Relaxed structures: F-43m SiGe(110) on I-42d CuGaS2(101)

3 cells of SiGe(110) on 2 of CuGaS2(101), with [001] along [010]; the film is strained by +0.0% and −4.1% in the plane and +1.8% along its normal. The learned potential PET-MAD placed the film on the substrate, for up to three pairs of terminations. DFT then relaxed up to 6 Å on each side of the interface, with the rest of the substrate held and the rest of the film rigid, and the same atoms of each slab alone.

The interface (Cu20Ga20Ge36H6S40Si36), relaxed in r2SCAN+rVV10:
158
Lattice="5.3055 0 0 0 11.7306 0 0 0 60.48" pbc="T T F"
S 3.98 5.031 6.512
S 1.327 10.896 6.512
S 1.266 2.735 7.499
S 3.919 8.601 7.499
Ga 2.272 0.771 7.637
Ga 4.925 6.636 7.637
Ga 2.645 4.394 8.191
Ga 5.298 10.259 8.191
S 4.054 0.371 8.92
S 1.401 6.236 8.92
Cu 0.099 2.175 9.38
Cu 2.752 8.04 9.38
S 3.967 3.873 10.022
S 1.314 9.738 10.022
Cu 5.272 5.646 10.602
Cu 2.62 11.511 10.602
S 1.327 1.569 11.214
S 3.98 7.435 11.214
Ga 2.653 3.332 11.804
Ga 0 9.197 11.804
S 1.324 5.098 12.395
S 3.977 10.964 12.395
Ga 0 0.999 12.987
Ga 2.653 6.865 12.987
S 3.979 2.767 13.58
S 1.326 8.632 13.58
Cu 0 4.532 14.17
Cu 2.653 10.397 14.17
S 1.329 0.433 14.761
S 3.982 6.298 14.761
Cu 2.653 2.199 15.353
Cu 0 8.065 15.353
S 1.326 3.964 15.942
S 3.979 9.83 15.942
Ga 2.653 5.732 16.536
Ga 0 11.597 16.536
S 3.977 1.633 17.127
S 1.324 7.498 17.127
Ga 0 3.399 17.718
Ga 2.653 9.264 17.718
S 3.979 5.166 18.312
S 1.326 11.032 18.312
Cu 2.653 1.066 18.901
Cu 0 6.931 18.901
S 1.329 2.832 19.493
S 3.982 8.698 19.493
Cu 2.653 4.599 20.084
Cu 0 10.464 20.084
S 3.979 0.499 20.674
S 1.326 6.364 20.674
Ga 0 2.266 21.267
Ga 2.653 8.131 21.267
S 3.977 4.032 21.859
S 1.324 9.898 21.859
Ga 0 5.798 22.45
Ga 2.653 11.664 22.45
S 1.326 1.701 23.044
S 3.979 7.566 23.044
Cu 2.653 3.466 23.633
Cu 0 9.331 23.633
S 1.351 5.236 24.181
S 3.981 11.102 24.224
Cu 0.02 1.129 24.847
Cu 2.62 7.023 24.803
S 3.966 2.878 25.414
S 1.301 8.772 25.428
Ga 0.044 4.628 25.94
Ga 2.635 10.557 25.989
S 3.988 6.389 26.516
S 1.306 0.56 26.654
Ga 5.212 8.181 27.181
Ga 2.688 2.305 27.254
S 1.34 4.122 27.725
S 4.002 10.042 27.776
Cu 3.051 5.61 28.402
Cu 0.248 11.61 28.67
S 1.421 7.536 28.778
S 4.112 1.785 28.991
Cu 2.102 9.76 29.001
Cu 5.005 3.972 29.433
Si 1.476 11.316 30.613
Ge 3.237 5.153 30.751
Ge 2.773 1.58 30.916
Si 1.429 3.577 30.917
Si 1.89 7.197 30.94
Ge 2.752 9.354 31.335
Si 4.286 1.509 32.826
Ge 0.353 7.293 32.838
Ge 0.387 11.283 32.81
Si 4.296 5.337 32.884
Ge 0.378 3.424 33
Si 4.396 9.317 32.97
Ge 3.043 1.459 34.874
Si 1.701 3.414 34.935
Ge 3.018 5.39 34.889
Si 1.667 7.333 34.858
Ge 3.006 9.295 34.921
Si 1.674 11.265 34.851
Si 4.341 1.471 36.878
Ge 0.375 3.426 36.878
Si 4.341 5.381 36.878
Ge 0.375 7.336 36.878
Si 4.341 9.291 36.878
Ge 0.375 11.247 36.878
Ge 3.028 1.471 38.868
Si 1.688 3.426 38.868
Ge 3.028 5.381 38.868
Si 1.688 7.336 38.868
Ge 3.028 9.291 38.868
Si 1.688 11.246 38.868
Si 4.341 1.471 40.858
Ge 0.375 3.426 40.858
Si 4.341 5.381 40.858
Ge 0.375 7.336 40.858
Si 4.341 9.291 40.858
Ge 0.375 11.247 40.858
Ge 3.028 1.471 42.848
Si 1.688 3.426 42.848
Ge 3.028 5.381 42.848
Si 1.688 7.336 42.848
Ge 3.028 9.291 42.848
Si 1.688 11.246 42.848
Si 4.341 1.471 44.838
Ge 0.375 3.426 44.838
Si 4.341 5.381 44.838
Ge 0.375 7.336 44.838
Si 4.341 9.291 44.838
Ge 0.375 11.247 44.838
Ge 3.028 1.471 46.828
Si 1.688 3.426 46.828
Ge 3.028 5.381 46.828
Si 1.688 7.336 46.828
Ge 3.028 9.291 46.828
Si 1.688 11.246 46.828
Si 4.342 1.474 48.815
Ge 0.378 3.428 48.813
Si 4.342 5.384 48.815
Ge 0.378 7.338 48.813
Si 4.342 9.294 48.815
Ge 0.378 11.248 48.813
Ge 3.032 1.476 50.802
Si 1.683 3.431 50.807
Ge 3.032 5.386 50.802
Si 1.683 7.341 50.807
Ge 3.032 9.296 50.802
Si 1.683 11.252 50.807
Si 4.339 1.479 52.79
Ge 0.363 3.434 52.781
Si 4.339 5.39 52.79
Ge 0.363 7.345 52.781
Si 4.339 9.3 52.79
Ge 0.363 11.255 52.781
H 3.4 1.48 53.949
H 3.4 5.391 53.949
H 3.4 9.301 53.949
H 1.314 3.437 53.988
H 1.314 7.347 53.988
H 1.314 11.258 53.988

The strained slab of F-43m SiGe(110) alone (Ge36H6Si36), relaxed in r2SCAN+rVV10:
78
Lattice="5.3055 0 0 0 11.7306 0 0 0 38.4" pbc="T T F"
Ge 3.272 1.458 7.482
Ge 3.272 5.368 7.483
Ge 3.272 9.278 7.483
Si 2.126 3.413 8.287
Si 2.126 7.323 8.287
Si 2.126 11.234 8.287
Si 4.27 1.457 9.734
Si 4.27 5.367 9.734
Si 4.271 9.277 9.734
Ge 0.344 3.412 9.84
Ge 0.344 7.322 9.84
Ge 0.344 11.232 9.84
Ge 3.017 1.458 11.791
Si 1.663 3.413 11.835
Ge 3.018 5.368 11.791
Si 1.663 7.323 11.835
Ge 3.017 9.278 11.791
Si 1.663 11.233 11.835
Si 4.307 1.457 13.809
Ge 0.341 3.413 13.809
Si 4.307 5.367 13.809
Ge 0.341 7.323 13.809
Si 4.307 9.278 13.809
Ge 0.341 11.233 13.809
Ge 2.994 1.457 15.799
Si 1.654 3.412 15.799
Ge 2.994 5.368 15.799
Si 1.654 7.323 15.799
Ge 2.994 9.278 15.799
Si 1.654 11.233 15.799
Si 4.307 1.457 17.789
Ge 0.341 3.413 17.789
Si 4.307 5.367 17.789
Ge 0.341 7.323 17.789
Si 4.307 9.278 17.789
Ge 0.341 11.233 17.789
Ge 2.994 1.457 19.78
Si 1.654 3.412 19.779
Ge 2.994 5.368 19.78
Si 1.654 7.323 19.779
Ge 2.994 9.278 19.78
Si 1.654 11.233 19.779
Si 4.307 1.457 21.77
Ge 0.341 3.413 21.77
Si 4.307 5.367 21.77
Ge 0.341 7.323 21.77
Si 4.307 9.278 21.77
Ge 0.341 11.233 21.77
Ge 2.994 1.457 23.76
Si 1.654 3.412 23.76
Ge 2.994 5.368 23.76
Si 1.654 7.323 23.76
Ge 2.994 9.278 23.76
Si 1.654 11.233 23.76
Si 4.308 1.46 25.746
Ge 0.344 3.414 25.744
Si 4.308 5.37 25.746
Ge 0.344 7.325 25.744
Si 4.308 9.28 25.746
Ge 0.344 11.235 25.744
Ge 2.999 1.462 27.733
Si 1.649 3.417 27.738
Ge 2.999 5.372 27.733
Si 1.649 7.328 27.738
Ge 2.999 9.282 27.733
Si 1.649 11.238 27.738
Si 4.305 1.466 29.722
Ge 0.33 3.421 29.712
Si 4.305 5.376 29.722
Ge 0.33 7.331 29.712
Si 4.305 9.286 29.722
Ge 0.33 11.241 29.712
H 3.366 1.467 30.88
H 1.28 3.423 30.919
H 3.366 5.377 30.88
H 1.28 7.334 30.919
H 3.366 9.287 30.88
H 1.28 11.244 30.919

The interface (Cu20Ga20Ge36H6S40Si36), relaxed in r2SCAN+rVV10:
158
Lattice="5.3055 0 0 0 11.7306 0 0 0 61.44" pbc="T T F"
S 3.659 1.563 6.976
S 1.006 7.428 6.976
Cu 5.232 0.267 7.53
Cu 2.58 6.132 7.53
Cu 5.001 2.854 8.182
Cu 2.348 8.719 8.182
S 4.074 4.95 8.482
S 1.421 10.816 8.482
Ga 2.738 0.956 8.933
Ga 0.085 6.821 8.933
S 1.361 2.685 9.639
S 4.013 8.55 9.639
Ga 2.645 4.486 10.228
Ga 5.298 10.351 10.228
S 3.971 0.38 10.812
S 1.318 6.245 10.812
Cu 0.001 2.138 11.39
Cu 2.654 8.004 11.39
S 3.982 3.899 11.989
S 1.329 9.764 11.989
Cu 0 5.665 12.581
Cu 2.653 11.53 12.581
S 1.326 1.565 13.17
S 3.979 7.43 13.17
Ga 2.653 3.332 13.763
Ga 0 9.197 13.763
S 1.324 5.098 14.355
S 3.977 10.964 14.355
Ga 0 0.999 14.946
Ga 2.653 6.865 14.946
S 3.979 2.767 15.54
S 1.326 8.632 15.54
Cu 0 4.532 16.129
Cu 2.653 10.397 16.129
S 1.329 0.433 16.721
S 3.982 6.298 16.721
Cu 2.653 2.199 17.312
Cu 0 8.065 17.312
S 1.326 3.964 17.902
S 3.979 9.83 17.902
Ga 2.653 5.732 18.495
Ga 0 11.597 18.495
S 3.977 1.633 19.087
S 1.324 7.498 19.087
Ga 0 3.399 19.678
Ga 2.653 9.264 19.678
S 3.979 5.166 20.272
S 1.326 11.032 20.272
Cu 2.653 1.066 20.861
Cu 0 6.931 20.861
S 1.329 2.832 21.453
S 3.982 8.698 21.453
Cu 2.653 4.599 22.044
Cu 0 10.464 22.044
S 3.979 0.499 22.634
S 1.326 6.364 22.634
Ga 0 2.266 23.227
Ga 2.653 8.131 23.227
S 3.977 4.032 23.819
S 1.324 9.898 23.819
Ga 0.014 5.785 24.424
Ga 2.65 11.673 24.398
S 1.351 1.738 24.964
S 3.944 7.505 25.057
Cu 5.25 9.295 25.521
Cu 2.666 3.493 25.616
S 4.006 11.089 26.141
S 1.323 5.244 26.245
Cu 5.243 1.2 26.65
Cu 2.708 6.952 26.946
S 1.325 8.769 27.247
S 3.946 2.894 27.407
Ga 2.56 10.639 27.851
Ga 0.019 4.573 27.995
S 1.346 0.686 28.338
S 4.055 6.345 28.832
Ga 0.206 8.254 29.132
Ga 2.817 2.142 29.334
S 3.538 9.541 29.606
S 1.541 4.137 29.675
Ge 0.572 0.174 31.258
Si 4.163 1.88 31.334
Si 4.296 6.085 31.286
Ge 0.064 3.957 31.448
Ge 0.303 8.06 31.527
Si 4.378 10.11 31.578
Ge 2.886 5.975 33.269
Ge 2.876 2.065 33.359
Si 1.522 4.035 33.372
Si 1.651 7.977 33.439
Ge 2.866 10.016 33.408
Si 1.438 0.179 33.451
Si 4.197 6.006 35.329
Ge 0.204 0.173 35.439
Si 4.173 2.123 35.367
Ge 0.232 4.059 35.377
Ge 0.232 7.97 35.363
Si 4.198 9.938 35.38
Si 1.541 0.156 37.365
Ge 2.881 2.111 37.365
Si 1.541 4.066 37.365
Ge 2.881 6.021 37.365
Si 1.541 7.976 37.365
Ge 2.881 9.932 37.365
Ge 0.228 0.156 39.355
Si 4.194 2.111 39.355
Ge 0.228 4.066 39.355
Si 4.194 6.021 39.355
Ge 0.228 7.976 39.355
Si 4.194 9.931 39.355
Si 1.541 0.156 41.345
Ge 2.881 2.111 41.345
Si 1.541 4.066 41.345
Ge 2.881 6.021 41.345
Si 1.541 7.976 41.345
Ge 2.881 9.932 41.345
Ge 0.228 0.156 43.335
Si 4.194 2.111 43.335
Ge 0.228 4.066 43.335
Si 4.194 6.021 43.335
Ge 0.228 7.976 43.335
Si 4.194 9.931 43.335
Si 1.541 0.156 45.325
Ge 2.881 2.111 45.325
Si 1.541 4.066 45.325
Ge 2.881 6.021 45.325
Si 1.541 7.976 45.325
Ge 2.881 9.932 45.325
Ge 0.228 0.156 47.315
Si 4.194 2.111 47.315
Ge 0.228 4.066 47.315
Si 4.194 6.021 47.315
Ge 0.228 7.976 47.315
Si 4.194 9.931 47.315
Si 1.543 0.159 49.302
Ge 2.884 2.113 49.3
Si 1.543 4.069 49.302
Ge 2.884 6.023 49.3
Si 1.543 7.979 49.302
Ge 2.884 9.934 49.3
Ge 0.233 0.161 51.288
Si 4.189 2.116 51.293
Ge 0.233 4.071 51.288
Si 4.189 6.026 51.293
Ge 0.233 7.981 51.288
Si 4.189 9.937 51.293
Si 1.54 0.164 53.277
Ge 2.869 2.119 53.267
Si 1.54 4.075 53.277
Ge 2.869 6.03 53.267
Si 1.54 7.985 53.277
Ge 2.869 9.94 53.267
H 0.6 0.166 54.436
H 0.6 4.076 54.436
H 0.6 7.986 54.436
H 3.82 2.122 54.475
H 3.82 6.032 54.475
H 3.82 9.943 54.475
